Relaxed structures from a DFT study of an O vacancy holding one H in amorphous In-Ga-Zn oxide (In:Ga:Zn = 3:1:1)

They can include metastable forms and reference structures, such as a clean host or a free molecule. Learned potentials proposed many of the starting structures, and made any amorphous part.

A periodic cell (Ga14HIn42O97Zn14, charge +1), relaxed in r2SCAN:
168
Lattice="13.0419 0 0 0 13.0419 0 0 0 13.0419" pbc="T T T"
In 4.835 0.671 0.044
O 3.041 4.293 0.113
O 11.721 7.758 0.08
In 7.959 12.587 0.085
O 1.523 6.895 0.31
In 6.781 9.687 0.354
O 9.973 12.224 0.38
O 11.394 1.499 0.695
O 8.962 9.52 0.738
In 5.041 4.458 0.773
O 4.972 6.573 0.834
O 7.506 4.459 0.919
In 3.277 8.111 0.895
O 6.17 11.695 0.945
O 5.664 2.464 1.14
O 11.29 4.69 1.051
In 12.719 6.312 1.198
O 1.502 2.404 1.292
Ga 9.419 4.896 1.341
In 1.475 11.041 1.288
In 12.568 3.02 1.535
O 8.138 1.01 1.743
O 3.9 0.501 1.858
Ga 7.458 2.798 1.945
In 6.91 6.888 1.903
Zn 2.307 4.122 1.97
In 9.939 10.753 2.029
O 9.119 6.613 2.061
O 3.325 10.274 2.116
O 0.97 12.766 2.311
In 10.17 1.207 2.448
O 6.524 8.89 2.368
O 9.302 3.371 2.465
O 0.582 4.799 2.483
In 4.81 11.737 2.502
Zn 2.139 1.103 2.595
O 4.041 4.218 2.73
O 3.113 7.418 2.836
O 0.205 10.255 2.842
O 12.253 7.148 3.142
In 4.733 2.078 3.247
O 10.888 12.334 3.158
O 8.279 11.385 3.319
O 11.729 2.361 3.436
Zn 10.057 7.455 3.498
Zn 7.497 0.221 3.551
O 6.662 2.749 3.641
O 6.29 5.872 3.592
O 10.395 9.36 3.555
In 12.867 12.105 3.813
O 5.632 0.141 3.857
In 3.56 9.166 3.873
Ga 0.018 5.691 3.998
In 4.198 5.943 3.977
O 2.892 1.861 4.158
In 12.354 9.108 4.241
In 7.157 9.802 4.162
Zn 10.368 3.677 4.298
O 5.121 10.54 4.311
O 9.089 0.816 4.53
O 11.649 5.053 4.945
In 6.715 4.316 5.013
O 1.514 5.777 5.122
In 9.802 11.852 5.063
Zn 12.452 1.96 5.218
O 2.03 9.669 5.215
O 8.752 3.977 5.345
O 3.839 7.563 5.355
O 0.403 0.214 5.539
O 9.68 7.292 5.472
Zn 5.017 12.175 5.469
O 4.726 4.621 5.573
O 6.822 8.369 5.644
O 11.827 11.114 5.554
O 12.835 7.952 5.87
O 8.482 10.472 5.916
O 3.19 12.459 6.027
In 2.329 1.316 6.131
O 0.869 2.851 6.077
In 1.873 7.711 6.066
Zn 8.817 5.707 6.198
O 10.924 2.507 6.252
In 8.953 1.802 6.414
Zn 5.13 8.51 6.435
Ga 1.178 4.561 6.484
In 11.414 6.572 6.459
Zn 8.559 8.62 6.52
Ga 2.653 10.814 6.556
O 6.272 12.789 6.738
O 4.137 2.155 6.877
O 7.01 2.494 6.938
Ga 12.863 12.016 6.859
O 7.124 5.533 7.071
Ga 4.204 4.001 7.2
O 4.243 10.129 7.202
O 9.375 12.833 7.158
Zn 7.734 11.671 7.272
Ga 5.666 1.301 7.435
O 1.1 10.866 7.541
O 12.833 5.271 7.565
O 2.508 4.487 7.722
O 10.12 5.376 7.707
In 11.264 3.572 7.993
O 1.875 7.542 8.137
O 4.756 7.62 8.188
O 12.202 12.946 8.278
O 8.426 8.068 8.384
In 7.416 3.934 8.45
O 11.381 7.748 8.527
O 1.851 1.26 8.589
O 9.331 2.75 8.604
In 6.638 6.92 8.617
O 5.262 4.23 8.69
In 0.146 6.806 8.95
O 6.954 10.907 8.889
Zn 1.627 3.199 8.983
In 5.018 9.977 9.148
In 10.291 12.583 9.109
O 5.283 1.041 9.237
O 12.697 2.812 9.274
Ga 3.291 7.624 9.328
O 10.012 10.534 9.324
In 9.71 6.59 9.415
Zn 1.368 10.277 9.39
Ga 0.01 0.969 9.631
Ga 11.159 9.205 9.739
In 3.323 0.282 9.776
O 7.881 5.636 9.856
O 3.078 9.384 9.945
O 8.565 0.278 10.074
In 8.17 9.597 10.103
O 1.66 12.015 10.129
H 11.093 5.341 10.243
O 6.295 8.422 10.214
Ga 8.797 2.064 10.297
O 12.881 9.387 10.284
In 6.558 12.548 10.289
O 7.136 2.969 10.362
O 4.59 11.651 10.416
In 4.852 3.264 10.493
O 2.628 3.821 10.519
O 11.437 0.35 10.746
O 9.839 8.269 10.814
O 0.584 6.651 10.861
O 3.635 6.716 10.866
O 0.872 1.157 11.345
O 3.808 1.639 11.515
O 9.549 3.098 11.608
In 2.091 5.533 11.745
O 7.492 10.891 11.674
In 11.256 4.305 11.841
In 7.807 4.526 11.756
O 5.683 4.837 11.764
In 5.498 7.16 11.83
Zn 3.546 10.446 11.815
Ga 1.27 12.462 11.854
O 6.606 0.649 12.036
In 0.374 8.392 12.074
In 1.932 2.658 12.246
O 0.211 4.098 12.421
O 9.509 5.623 12.496
Ga 11.472 0.01 12.602
O 4.745 9.085 12.68
O 12.901 11.835 12.83
O 2.838 12.09 12.775
O 7.344 7.562 12.868
In 9.576 7.732 12.941
O 1.892 9.525 12.88

A periodic cell (Ga14HIn42O97Zn14, charge +1), relaxed in HSE06:
168
Lattice="13.0419 0 0 0 13.0419 0 0 0 13.0419" pbc="T T T"
In 4.853 0.809 0.013
O 3.047 4.284 0.086
O 11.735 7.715 0.051
In 7.957 12.568 0.102
O 1.532 6.89 0.319
In 6.822 9.668 0.365
O 9.958 12.223 0.408
O 11.381 1.487 0.727
O 9.005 9.509 0.731
In 5.029 4.496 0.783
O 4.99 6.587 0.84
O 7.536 4.439 0.9
In 3.273 8.125 0.901
O 11.29 4.664 1.037
O 6.262 11.629 1
O 5.665 2.515 1.131
In 12.728 6.282 1.172
O 1.456 2.419 1.253
Ga 9.422 4.89 1.338
In 1.469 11.043 1.297
In 12.533 3.001 1.584
O 3.936 0.516 1.792
O 8.139 1.019 1.751
Ga 7.478 2.808 1.948
Zn 2.296 4.116 1.944
In 6.926 6.893 1.905
O 9.115 6.593 2.069
O 3.321 10.294 2.127
In 9.921 10.746 2.052
O 6.598 8.877 2.378
In 4.816 11.74 2.447
O 0.991 12.738 2.362
Zn 2.158 1.096 2.495
In 10.16 1.185 2.468
O 9.308 3.377 2.479
O 0.566 4.781 2.477
O 4.022 4.244 2.719
O 3.155 7.445 2.833
O 0.229 10.253 2.874
O 12.269 7.131 3.109
In 4.746 2.081 3.215
O 10.885 12.321 3.173
O 8.295 11.373 3.351
O 11.705 2.339 3.458
Zn 10.037 7.439 3.511
O 10.412 9.335 3.539
Zn 7.5 0.202 3.553
O 6.65 2.767 3.624
O 6.29 5.869 3.577
O 5.62 0.142 3.8
In 12.857 12.09 3.833
In 3.551 9.185 3.878
Ga 0.012 5.686 3.986
In 4.213 5.954 3.971
O 2.907 1.851 4.079
In 12.356 9.068 4.2
In 7.148 9.81 4.172
Zn 10.346 3.674 4.312
O 5.123 10.542 4.27
O 9.083 0.803 4.556
O 11.638 5.062 4.929
In 6.716 4.325 4.989
O 1.495 5.775 5.117
In 9.805 11.857 5.09
O 2.052 9.652 5.243
Zn 12.431 1.952 5.255
O 3.831 7.556 5.346
O 8.724 3.981 5.359
Zn 5.008 12.179 5.418
O 0.4 0.211 5.545
O 9.679 7.272 5.489
O 4.743 4.615 5.564
O 11.817 11.14 5.571
O 6.814 8.397 5.653
O 12.834 7.938 5.837
O 8.495 10.475 5.924
In 2.347 1.306 6.025
O 0.902 2.839 6.022
O 3.183 12.448 5.99
In 1.871 7.698 6.062
Zn 8.814 5.69 6.245
O 10.901 2.518 6.276
In 8.941 1.786 6.439
In 11.421 6.564 6.448
Zn 5.112 8.501 6.444
Ga 1.174 4.546 6.465
Zn 8.56 8.622 6.516
Ga 2.66 10.816 6.57
O 6.299 12.792 6.648
O 4.133 2.115 6.843
Ga 12.862 12.024 6.874
O 7.011 2.467 6.972
O 7.116 5.532 7.111
Ga 4.2 3.959 7.168
O 4.244 10.136 7.224
O 9.372 12.839 7.189
Zn 7.722 11.67 7.272
Ga 5.664 1.258 7.415
O 12.837 5.26 7.549
O 1.111 10.886 7.551
O 2.509 4.448 7.688
O 10.148 5.393 7.722
In 11.233 3.57 8.017
O 1.884 7.5 8.121
O 4.774 7.624 8.206
O 12.197 12.935 8.301
O 8.431 8.072 8.389
In 7.374 3.921 8.466
O 11.406 7.747 8.549
O 9.305 2.772 8.612
In 6.653 6.938 8.632
O 1.84 1.252 8.655
O 5.228 4.178 8.679
In 0.152 6.774 8.934
O 6.944 10.906 8.896
Zn 1.626 3.186 8.964
In 10.288 12.578 9.138
O 5.288 0.912 9.188
In 5.008 9.978 9.166
O 12.682 2.808 9.253
Ga 3.29 7.619 9.325
O 10.011 10.534 9.342
In 9.708 6.604 9.412
Zn 1.359 10.29 9.407
Ga 0.017 0.973 9.632
In 3.336 0.276 9.789
Ga 11.161 9.207 9.752
O 7.887 5.64 9.857
O 3.073 9.371 9.937
O 8.558 0.291 10.081
In 8.171 9.606 10.102
H 11.109 5.362 10.245
O 6.303 8.431 10.222
O 1.689 12.014 10.162
Ga 8.769 2.078 10.297
O 12.859 9.443 10.329
In 6.559 12.526 10.3
O 7.11 2.984 10.381
In 4.778 3.392 10.527
O 2.594 3.866 10.511
O 4.592 11.629 10.452
O 11.432 0.336 10.766
O 0.669 6.732 10.82
O 9.832 8.268 10.809
O 3.666 6.704 10.856
O 0.849 1.164 11.364
O 3.809 1.697 11.479
O 9.55 3.119 11.586
In 2.096 5.567 11.75
O 7.51 10.88 11.677
In 11.243 4.322 11.84
In 7.812 4.536 11.751
O 5.691 4.872 11.781
In 5.498 7.194 11.843
Zn 3.547 10.466 11.84
Ga 1.247 12.469 11.867
O 6.606 0.612 12.052
In 0.373 8.405 12.075
In 1.872 2.701 12.214
O 0.209 4.173 12.37
O 9.513 5.632 12.498
Ga 11.455 0.005 12.62
O 4.744 9.089 12.705
O 2.791 12.081 12.798
O 7.351 7.57 12.874
In 9.592 7.73 12.929
O 1.878 9.511 12.914
O 12.889 11.848 12.855

A periodic cell (Ga14In42O98Zn14), relaxed in r2SCAN:
168
Lattice="13.0419 0 0 0 13.0419 0 0 0 13.0419" pbc="T T T"
In 4.762 0.68 0.028
O 3.063 4.275 0.127
In 7.931 12.576 0.095
O 1.584 6.928 0.313
In 6.825 9.649 0.367
O 9.947 12.213 0.4
O 9.012 9.481 0.716
O 11.387 1.467 0.764
In 5.054 4.455 0.807
O 7.522 4.425 0.926
O 4.995 6.569 0.861
In 3.306 8.134 0.927
O 11.302 4.567 1.033
O 6.211 11.625 0.988
In 12.788 6.168 1.071
O 5.649 2.447 1.152
O 1.454 2.406 1.269
Ga 9.441 4.838 1.337
In 1.487 11.08 1.314
In 12.534 2.943 1.71
O 8.11 0.978 1.77
O 3.893 0.474 1.866
In 6.94 6.851 1.923
Ga 7.453 2.771 1.954
Zn 2.311 4.092 1.984
In 9.906 10.741 2.045
O 9.142 6.554 2.052
O 3.317 10.272 2.149
O 6.595 8.855 2.387
O 0.95 12.788 2.36
In 10.128 1.179 2.503
O 9.297 3.331 2.485
O 0.578 4.74 2.499
In 4.828 11.713 2.51
Zn 2.139 1.115 2.584
O 4.038 4.211 2.746
O 0.223 10.285 2.84
O 3.131 7.422 2.855
O 12.312 7.141 2.983
O 10.866 12.309 3.182
In 4.736 2.048 3.251
O 8.271 11.368 3.36
Zn 10.057 7.408 3.49
O 10.404 9.315 3.511
Zn 7.482 0.208 3.612
O 11.677 2.302 3.55
O 6.658 2.716 3.65
O 6.28 5.847 3.61
O 5.614 0.113 3.874
In 3.52 9.159 3.922
In 12.842 12.102 3.852
Ga 0.011 5.742 3.964
In 4.181 5.937 4.004
O 2.897 1.855 4.146
In 12.371 9.041 4.125
In 7.146 9.775 4.197
O 5.112 10.507 4.314
Zn 10.353 3.69 4.356
O 9.081 0.809 4.58
O 11.571 5.151 4.833
In 6.684 4.278 5.027
O 1.514 5.754 5.087
In 9.788 11.841 5.104
O 1.987 9.633 5.257
Zn 12.386 1.929 5.374
O 8.714 3.984 5.353
O 9.631 7.315 5.444
O 3.799 7.543 5.393
Zn 4.994 12.122 5.495
O 0.369 0.195 5.587
O 4.698 4.586 5.577
O 11.797 11.103 5.571
O 12.807 7.877 5.733
O 6.771 8.366 5.692
O 8.468 10.455 5.941
O 0.904 2.825 5.986
O 3.145 12.418 5.964
In 2.329 1.288 6.12
In 1.821 7.667 6.128
Zn 8.729 5.749 6.169
O 10.914 2.603 6.376
Ga 1.166 4.529 6.44
In 8.979 1.817 6.476
In 11.373 6.586 6.451
Zn 5.074 8.489 6.487
Zn 8.529 8.606 6.545
Ga 2.617 10.795 6.58
O 6.302 12.777 6.683
O 4.156 2.105 6.856
Ga 12.828 11.977 6.883
O 7.011 2.485 6.958
O 7.05 5.538 7.084
Ga 4.184 3.949 7.199
O 4.235 10.171 7.202
O 9.36 12.83 7.202
Zn 7.719 11.647 7.307
Ga 5.686 1.262 7.429
O 12.784 5.2 7.46
O 10.024 5.427 7.621
O 1.08 10.854 7.58
O 2.482 4.419 7.695
O 1.715 7.366 8.142
In 11.219 3.688 8.188
O 4.653 7.701 8.289
O 12.18 12.896 8.31
O 8.372 8.05 8.389
In 7.391 3.943 8.466
O 11.419 7.761 8.521
O 1.891 1.228 8.559
O 9.289 2.765 8.649
In 6.56 6.922 8.637
O 5.231 4.192 8.694
O 6.899 10.868 8.893
Zn 1.621 3.157 8.975
In 13.007 6.48 9.107
O 5.3 0.943 9.215
In 4.949 9.876 9.17
In 10.275 12.554 9.159
O 12.735 2.721 9.256
O 9.977 10.505 9.294
In 9.704 6.57 9.392
Ga 3.045 7.582 9.412
Zn 1.275 10.312 9.453
Ga 0.033 0.897 9.643
Ga 11.148 9.186 9.733
In 3.333 0.256 9.764
O 7.847 5.632 9.862
O 11.355 5.273 9.979
O 2.967 9.378 9.964
O 8.542 0.254 10.118
In 8.156 9.571 10.091
O 1.565 12.098 10.141
O 6.306 8.411 10.25
Ga 8.754 2.045 10.319
In 6.53 12.481 10.303
O 7.1 2.955 10.384
O 12.778 9.56 10.419
O 4.54 11.591 10.424
In 4.822 3.303 10.527
O 2.617 3.849 10.506
O 1.095 7 10.671
O 11.437 0.301 10.788
O 3.762 6.667 10.838
O 9.814 8.252 10.801
O 0.821 1.207 11.396
O 3.775 1.653 11.485
O 9.548 3.069 11.616
O 7.494 10.872 11.68
In 11.273 4.284 11.828
In 7.815 4.515 11.756
O 5.694 4.817 11.806
In 2.18 5.586 11.763
Zn 3.537 10.437 11.835
In 5.529 7.152 11.851
Ga 1.263 12.52 11.895
O 6.541 0.597 12.048
In 0.418 8.442 12.07
In 1.877 2.734 12.228
O 0.29 4.372 12.357
O 9.534 5.585 12.489
Ga 11.459 13.037 12.644
O 4.76 9.085 12.702
O 2.852 12.135 12.773
O 7.372 7.528 12.886
In 9.616 7.692 12.912
O 1.918 9.57 12.911
O 12.921 11.863 12.89
O 11.773 7.597 12.972

A periodic cell (Ga14HIn42O97Zn14, charge -1), relaxed in r2SCAN:
168
Lattice="13.0419 0 0 0 13.0419 0 0 0 13.0419" pbc="T T T"
In 4.781 0.679 0.02
O 3.019 4.29 0.139
In 7.949 12.563 0.117
O 1.651 6.949 0.225
In 6.825 9.668 0.393
O 9.963 12.166 0.414
O 11.343 1.418 0.795
In 5.022 4.447 0.792
O 4.996 6.566 0.835
O 9.028 9.497 0.762
O 11.261 4.594 0.932
In 12.879 6.076 0.923
In 3.318 8.139 0.908
O 7.471 4.436 0.963
O 6.205 11.639 1.018
O 1.38 2.316 1.218
O 5.643 2.442 1.152
Ga 9.425 4.855 1.336
In 1.469 11.026 1.32
In 12.453 2.969 1.595
O 3.892 0.506 1.846
O 8.098 0.983 1.776
In 6.909 6.841 1.912
Ga 7.431 2.784 1.969
Zn 2.29 3.995 1.996
O 9.091 6.538 2.133
O 3.335 10.2 2.111
In 10.003 10.71 2.081
O 6.581 8.85 2.41
Zn 2.099 1.09 2.514
In 10.101 1.196 2.536
O 9.28 3.347 2.489
O 0.548 4.625 2.461
In 4.757 11.731 2.5
O 12.875 10.317 2.556
O 4.022 4.2 2.73
O 12.742 7.158 2.773
O 3.163 7.412 2.838
O 1.425 12.444 2.812
In 4.723 2.055 3.248
O 10.875 12.343 3.216
O 8.316 11.355 3.368
O 11.665 2.35 3.495
O 10.338 9.176 3.524
Zn 7.459 0.159 3.574
O 6.251 5.877 3.627
O 6.638 2.747 3.663
Zn 9.76 7.338 3.694
O 5.591 0.118 3.868
Ga 0.018 5.726 3.865
In 12.359 8.884 3.872
In 3.602 9.135 3.903
In 12.827 12.01 3.881
In 4.146 5.915 3.995
O 2.849 1.913 4.081
In 7.162 9.785 4.203
Zn 10.341 3.753 4.321
O 5.13 10.532 4.292
O 9.03 0.811 4.569
O 11.413 5.396 4.608
In 6.683 4.322 5.033
O 1.521 5.744 4.996
In 9.779 11.872 5.136
O 2.005 9.68 5.161
Zn 12.39 1.888 5.259
O 8.712 4.029 5.376
O 3.795 7.541 5.384
Zn 5 12.117 5.501
O 0.366 0.193 5.585
O 4.684 4.589 5.574
O 9.565 7.328 5.619
O 12.78 7.926 5.634
O 11.764 11.137 5.596
O 6.772 8.397 5.716
O 0.867 2.811 5.941
In 2.312 1.296 6.039
In 1.788 7.7 6.012
O 8.457 10.476 5.961
O 3.167 12.45 6.01
O 10.879 2.592 6.21
Ga 1.183 4.516 6.346
Zn 8.756 5.713 6.337
In 8.928 1.825 6.445
In 11.383 6.645 6.467
Zn 5.065 8.463 6.5
Ga 2.619 10.801 6.538
Zn 8.48 8.661 6.659
O 6.306 12.802 6.681
O 4.121 2.101 6.823
O 6.976 2.514 6.93
Ga 12.825 11.982 6.884
O 7.026 5.554 7.122
Ga 4.154 3.942 7.189
O 12.737 5.191 7.24
O 4.247 10.191 7.156
O 9.367 12.855 7.2
Zn 7.725 11.687 7.32
Ga 5.658 1.283 7.41
O 2.45 4.425 7.646
O 1.093 10.86 7.562
O 10.117 5.392 7.738
In 11.24 3.586 8.003
O 1.809 7.427 8.028
O 4.698 7.766 8.315
O 12.184 12.889 8.312
In 7.354 3.94 8.476
O 8.449 7.999 8.464
O 1.859 1.308 8.622
O 9.283 2.747 8.586
O 11.547 7.632 8.627
O 5.203 4.157 8.675
In 6.59 6.949 8.693
O 6.933 10.888 8.902
Zn 1.52 3.281 9.016
In 0.225 6.408 9.004
In 4.977 9.918 9.137
O 5.298 0.976 9.203
O 12.636 2.671 9.197
O 10.013 10.463 9.234
In 10.295 12.523 9.169
Ga 3.036 7.664 9.439
Zn 1.271 10.366 9.458
Ga 0.079 0.877 9.627
In 9.791 6.455 9.579
H 0.505 4.837 9.735
Ga 11.183 9.142 9.731
In 3.329 0.294 9.75
O 7.814 5.617 9.892
O 3.002 9.473 9.936
O 8.565 0.265 10.097
In 8.193 9.577 10.11
O 1.533 12.159 10.157
Ga 8.779 2.064 10.297
O 6.338 8.463 10.268
In 6.55 12.51 10.305
O 7.09 2.924 10.354
O 12.765 9.658 10.441
O 4.558 11.639 10.403
In 4.831 3.268 10.512
O 2.683 3.846 10.504
O 1.316 7.24 10.576
O 11.461 0.222 10.807
O 3.857 6.657 10.767
O 9.839 8.291 10.84
O 0.792 1.263 11.404
O 3.774 1.64 11.492
O 9.513 3.111 11.607
In 11.18 4.586 11.587
In 2.217 5.626 11.668
O 7.517 10.89 11.697
In 7.779 4.475 11.779
O 5.675 4.773 11.809
In 5.554 7.181 11.846
Zn 3.551 10.463 11.818
Ga 1.295 12.597 11.928
In 0.436 8.467 12.036
O 6.573 0.601 12.059
In 1.876 2.78 12.208
O 0.298 4.496 12.334
O 9.397 5.656 12.567
O 4.764 9.105 12.686
Ga 11.446 13.026 12.655
O 2.881 12.152 12.772
O 11.8 7.547 12.887
O 7.362 7.59 12.906
In 9.634 7.732 12.946
O 1.921 9.601 12.884
O 12.998 11.996 13.016

A periodic cell (Ga14HIn42O97Zn14, charge -1), relaxed in HSE06:
168
Lattice="13.0419 0 0 0 13.0419 0 0 0 13.0419" pbc="T T T"
O 3.031 4.288 0.107
In 7.938 12.553 0.121
O 1.656 6.947 0.234
In 6.865 9.645 0.401
O 9.935 12.164 0.439
O 11.339 1.395 0.819
In 5.017 4.47 0.792
O 5.016 6.572 0.84
O 9.062 9.478 0.75
O 7.494 4.405 0.94
O 11.264 4.569 0.908
In 12.878 6.056 0.902
In 3.309 8.152 0.91
O 5.632 2.469 1.145
O 6.3 11.572 1.075
O 1.364 2.349 1.179
Ga 9.431 4.847 1.333
In 1.472 11.053 1.324
In 12.437 2.949 1.613
O 3.924 0.489 1.81
O 8.104 0.986 1.784
In 6.923 6.843 1.911
Ga 7.453 2.784 1.963
Zn 2.289 4.008 1.965
O 3.325 10.252 2.137
In 9.934 10.709 2.107
O 9.075 6.505 2.156
Zn 2.126 1.101 2.436
O 0.537 4.608 2.446
O 6.663 8.835 2.426
In 10.105 1.168 2.548
O 9.291 3.344 2.492
In 4.798 11.723 2.466
O 4.015 4.233 2.715
O 13.015 10.287 2.663
O 1.268 12.553 2.704
O 12.727 7.113 2.754
O 3.205 7.446 2.833
In 4.747 2.054 3.206
O 10.861 12.306 3.222
O 8.31 11.341 3.413
O 11.651 2.331 3.502
O 10.369 9.163 3.495
Zn 7.472 0.155 3.584
O 6.636 2.759 3.643
O 6.259 5.877 3.619
Zn 9.735 7.351 3.694
O 5.595 0.119 3.828
In 12.367 8.827 3.84
Ga 0.015 5.696 3.853
In 3.575 9.162 3.909
In 12.813 11.995 3.9
O 2.881 1.916 4.006
In 4.171 5.932 3.986
In 7.146 9.781 4.228
Zn 10.32 3.743 4.322
O 5.131 10.524 4.271
O 9.04 0.801 4.594
O 11.429 5.362 4.621
In 6.688 4.326 5.008
O 1.505 5.741 4.993
O 2.022 9.659 5.207
In 9.777 11.877 5.169
Zn 12.385 1.9 5.277
O 8.692 4.03 5.385
O 3.788 7.538 5.37
Zn 4.996 12.123 5.463
O 0.377 0.198 5.581
O 4.706 4.588 5.564
O 9.572 7.309 5.621
O 12.783 7.91 5.619
O 11.749 11.193 5.635
O 6.767 8.415 5.739
In 2.335 1.287 5.924
O 0.905 2.807 5.883
O 3.154 12.434 5.946
In 1.787 7.681 6.015
O 8.47 10.475 5.977
O 10.871 2.588 6.239
Ga 1.176 4.508 6.336
Zn 8.753 5.702 6.365
In 11.396 6.624 6.449
In 8.927 1.813 6.474
Zn 5.044 8.46 6.506
Ga 2.625 10.807 6.555
O 6.313 12.796 6.63
Zn 8.493 8.655 6.658
O 4.114 2.067 6.79
Ga 12.832 12.02 6.907
O 6.98 2.486 6.957
Ga 4.151 3.907 7.155
O 12.746 5.184 7.238
O 7.026 5.553 7.157
O 4.243 10.198 7.182
O 9.357 12.861 7.234
Zn 7.71 11.685 7.322
Ga 5.654 1.254 7.399
O 2.454 4.399 7.617
O 1.102 10.896 7.572
O 10.139 5.404 7.738
In 11.223 3.597 8.017
O 1.827 7.402 8.025
O 4.724 7.769 8.329
O 12.18 12.905 8.342
In 7.321 3.929 8.485
O 8.457 8.005 8.474
O 9.266 2.768 8.593
O 11.555 7.634 8.632
O 1.849 1.308 8.695
O 5.175 4.1 8.659
In 6.615 6.966 8.705
O 6.929 10.885 8.915
Zn 1.531 3.274 8.992
In 0.227 6.424 9.003
O 5.292 0.881 9.165
O 12.63 2.697 9.189
In 4.978 9.921 9.152
In 10.29 12.528 9.198
O 10.019 10.473 9.269
Ga 3.051 7.661 9.438
Zn 1.276 10.367 9.464
Ga 0.077 0.912 9.632
In 9.798 6.451 9.576
Ga 11.184 9.139 9.737
In 3.334 0.29 9.772
H 0.43 4.866 9.757
O 7.818 5.616 9.89
O 3.013 9.462 9.934
O 8.552 0.28 10.109
In 8.197 9.582 10.115
O 1.57 12.141 10.18
Ga 8.754 2.079 10.295
O 6.347 8.466 10.279
In 6.546 12.495 10.313
O 7.064 2.935 10.365
O 12.77 9.64 10.443
O 4.563 11.623 10.429
In 4.784 3.359 10.532
O 2.649 3.887 10.501
O 1.326 7.251 10.575
O 11.439 0.227 10.828
O 3.867 6.661 10.776
O 9.837 8.287 10.833
O 0.78 1.262 11.413
O 3.774 1.689 11.459
O 9.499 3.131 11.593
In 11.159 4.607 11.576
In 2.215 5.653 11.671
O 7.531 10.88 11.701
In 7.783 4.487 11.772
O 5.684 4.796 11.819
Zn 3.548 10.479 11.836
In 5.549 7.209 11.86
Ga 1.266 12.591 11.927
In 0.447 8.467 12.037
O 6.543 0.556 12.08
In 1.821 2.819 12.18
O 0.294 4.529 12.305
O 9.394 5.669 12.581
O 4.761 9.108 12.717
Ga 11.427 13.006 12.671
O 2.847 12.165 12.779
O 11.818 7.544 12.882
O 7.363 7.592 12.908
In 9.656 7.732 12.922
O 1.912 9.596 12.916
In 4.759 0.769 13.034
O 12.97 11.961 12.994
